Relaxed structures: Pm-3m Rb3AuO(110) on Fd-3m Si(110)

1 cell of Rb3AuO(110) on 2 of Si(110), with [001] along [001]; the film is strained by −0.6% and −0.6% in the plane and +0.5% along its normal. The learned potential PET-MAD placed the film on the substrate, for up to three pairs of terminations. DFT then relaxed up to 6 Å on each side of the interface, with the rest of the substrate held and the rest of the film rigid, and the same atoms of each slab alone.

The interface (6 Au, 4 H, 6 O, 18 Rb and 48 Si atoms), relaxed in r2SCAN+rVV10:
82
Lattice="0 5.431 0 -7.6806 0 0 0 0 60.48" pbc="T T F"
H -7.673 2.223 6.583
H -3.832 2.223 6.583
H -5.749 4.58 6.583
H -1.909 4.58 6.583
Si -5.753 0.02 7.799
Si -1.913 0.02 7.799
Si -7.672 1.355 7.8
Si -3.832 1.355 7.8
Si -7.675 2.723 9.699
Si -3.835 2.723 9.699
Si -5.754 4.077 9.698
Si -1.914 4.077 9.698
Si -5.758 0.004 11.613
Si -1.918 0.004 11.613
Si -7.677 1.359 11.611
Si -3.836 1.359 11.611
Si -3.84 2.716 13.526
Si 0 2.716 13.526
Si -5.76 4.073 13.526
Si -1.92 4.073 13.526
Si -5.76 0 15.446
Si -1.92 0 15.446
Si -3.84 1.358 15.446
Si 0 1.358 15.446
Si -3.84 2.716 17.366
Si 0 2.716 17.366
Si -5.76 4.073 17.366
Si -1.92 4.073 17.366
Si -5.76 0 19.287
Si -1.92 0 19.287
Si -3.84 1.358 19.287
Si 0 1.358 19.287
Si -3.84 2.716 21.207
Si 0 2.716 21.207
Si -5.76 4.073 21.207
Si -1.92 4.073 21.207
Si -5.76 0 23.127
Si -1.92 0 23.127
Si -3.84 1.358 23.127
Si 0 1.358 23.127
Si -5.759 4.063 25.042
Si -1.92 4.064 25.041
Si -3.839 2.699 25.08
Si 0 2.692 25.082
Si -5.742 0.017 26.963
Si -1.934 0.003 26.97
Si -0.003 1.354 27.037
Si -3.833 1.4 27.059
Si -5.723 3.621 28.375
Si -1.955 3.654 28.446
Si -7.677 2.558 29.099
Si -3.848 2.504 29.207
Rb -6.672 5.343 31.355
Rb -1.643 2.555 32.388
O -1.068 5.275 32.993
Au -5.322 2.606 33.333
Rb -3.322 5.303 34.503
Rb -7.113 5.303 35.031
Rb -4.956 2.592 36.808
Au -1.116 2.592 36.808
O -4.956 5.308 36.808
Rb -6.877 5.308 38.75
Rb -3.036 5.308 38.75
Au -4.956 2.592 40.692
Rb -1.116 2.592 40.692
O -1.116 5.308 40.692
Rb -6.877 5.308 42.634
Rb -3.036 5.308 42.634
Rb -4.956 2.592 44.575
Au -1.116 2.592 44.575
O -4.956 5.308 44.575
Rb -6.877 5.308 46.517
Rb -3.036 5.308 46.517
Au -4.956 2.592 48.459
Rb -1.116 2.592 48.459
O -1.116 5.308 48.459
Rb -3.299 5.308 50.128
Rb -7.078 5.313 50.613
Au -1.425 2.603 52.034
Rb -5.421 2.595 52.435
O -4.827 5.308 52.355
Rb -2.782 5.31 53.817

The strained slab of Pm-3m Rb3AuO(110) alone (6 Au, 6 O and 18 Rb atoms), relaxed in r2SCAN+rVV10:
30
Lattice="0 5.431 0 -7.6806 0 0 0 0 35.84" pbc="T T F"
Rb -6.565 5.337 6.799
Rb -1.577 2.619 8.06
O -0.979 5.334 8.175
Au -5.253 2.621 8.535
Rb -3.217 5.336 9.943
Rb -7.149 5.324 10.414
Rb -4.965 2.612 12.084
Au -1.125 2.612 12.084
O -4.965 5.327 12.084
Rb -6.885 5.327 14.026
Rb -3.045 5.327 14.026
Au -4.965 2.612 15.967
Rb -1.125 2.612 15.967
O -1.125 5.327 15.967
Rb -6.885 5.327 17.909
Rb -3.045 5.327 17.909
Rb -4.965 2.612 19.851
Au -1.125 2.612 19.851
O -4.965 5.327 19.851
Rb -6.885 5.327 21.792
Rb -3.045 5.327 21.792
Au -4.965 2.612 23.734
Rb -1.125 2.612 23.734
O -1.125 5.327 23.734
Rb -3.307 5.327 25.404
Rb -7.087 5.332 25.889
Au -1.433 2.623 27.309
O -4.836 5.327 27.63
Rb -5.429 2.615 27.71
Rb -2.79 5.33 29.092
